Relaxed structures: Al(111) on AlF3(01−12) (rhombohedral trifluoride structure)

The metal film is strained to fit the substrate, and the learned potential PET-MAD placed it. DFT then relaxed the substrate's upper half and the film's two nearest planes, with the rest of the film rigid.

The substrate's slab alone (18 Al and 54 F atoms), relaxed in r2SCAN+rVV10:
72
Lattice="0 5.0022 0 -14.4046 0 0 0 0 30.4192" pbc="T T F"
F -11.52 2.199 5.5
F -6.719 2.199 5.5
F -1.917 2.199 5.5
F -13.115 0.629 6.813
F -8.313 0.629 6.813
F -3.512 0.629 6.813
F -13.511 3.173 6.856
F -8.71 3.173 6.856
F -3.908 3.173 6.856
Al -12.036 2.1 7.082
Al -7.235 2.1 7.082
Al -2.433 2.1 7.082
Al -14.403 4.584 7.382
Al -9.601 4.584 7.382
Al -4.8 4.584 7.382
F -10.636 0.99 7.54
F -5.834 0.99 7.54
F -1.033 0.99 7.54
F -11.048 3.596 7.564
F -6.246 3.596 7.564
F -1.445 3.596 7.564
F -12.464 2.004 8.924
F -7.662 2.004 8.924
F -2.861 2.004 8.924
F -13.858 4.514 9.027
F -9.056 4.514 9.027
F -4.255 4.514 9.027
F -11.046 0.427 10.357
F -6.245 0.427 10.357
F -1.443 0.427 10.357
F -10.561 2.929 10.357
F -5.759 2.929 10.357
F -0.957 2.929 10.357
Al -12.004 1.911 10.707
Al -7.202 1.911 10.707
Al -2.401 1.911 10.707
Al -9.603 4.412 10.707
Al -4.801 4.412 10.707
Al 0 4.412 10.707
F -13.439 0.895 11.068
F -8.637 0.895 11.068
F -3.836 0.895 11.068
F -12.961 3.383 11.068
F -8.159 3.383 11.068
F -3.357 3.383 11.068
F -11.446 1.808 12.387
F -6.645 1.808 12.387
F -1.843 1.808 12.387
F -10.06 4.319 12.489
F -5.258 4.319 12.489
F -0.457 4.319 12.489
F -13.44 2.727 13.849
F -8.639 2.727 13.849
F -3.837 2.727 13.849
F -13.029 0.33 13.872
F -8.228 0.33 13.872
F -3.426 0.33 13.872
Al -11.993 1.738 14.03
Al -7.192 1.738 14.03
Al -2.39 1.738 14.03
Al -9.627 4.222 14.332
Al -4.826 4.222 14.332
Al -0.024 4.222 14.332
F -10.708 0.69 14.602
F -5.906 0.69 14.602
F -1.105 0.69 14.602
F -11.102 3.148 14.559
F -6.3 3.148 14.559
F -1.499 3.148 14.559
F -13.912 4.124 15.913
F -9.111 4.124 15.913
F -4.309 4.124 15.913

The strained film alone (40 Al atoms), relaxed in r2SCAN+rVV10:
40
Lattice="0 5.0022 0 -14.4046 0 0 0 0 30.4192" pbc="T T F"
Al -12.729 2.251 18.179
Al -9.849 2.251 18.179
Al -6.968 2.251 18.179
Al -4.087 2.251 18.179
Al -1.206 2.251 18.179
Al -14.17 4.752 18.179
Al -11.289 4.752 18.179
Al -8.408 4.752 18.179
Al -5.527 4.752 18.179
Al -2.646 4.752 18.179
Al -14.17 1.409 20.444
Al -11.289 1.409 20.444
Al -8.409 1.409 20.444
Al -5.528 1.409 20.444
Al -2.647 1.409 20.444
Al -12.73 3.91 20.444
Al -9.849 3.91 20.444
Al -6.968 3.91 20.444
Al -4.087 3.91 20.444
Al -1.206 3.91 20.444
Al -12.729 0.577 22.715
Al -9.848 0.577 22.715
Al -6.967 0.577 22.715
Al -4.086 0.577 22.715
Al -1.205 0.577 22.715
Al -14.169 3.078 22.715
Al -11.289 3.078 22.715
Al -8.408 3.078 22.715
Al -5.527 3.078 22.715
Al -2.646 3.078 22.715
Al -12.729 2.245 25.018
Al -9.848 2.245 25.018
Al -6.967 2.245 25.018
Al -4.086 2.245 25.018
Al -1.205 2.245 25.018
Al -14.169 4.746 25.018
Al -11.289 4.746 25.018
Al -8.408 4.746 25.018
Al -5.527 4.746 25.018
Al -2.646 4.746 25.018
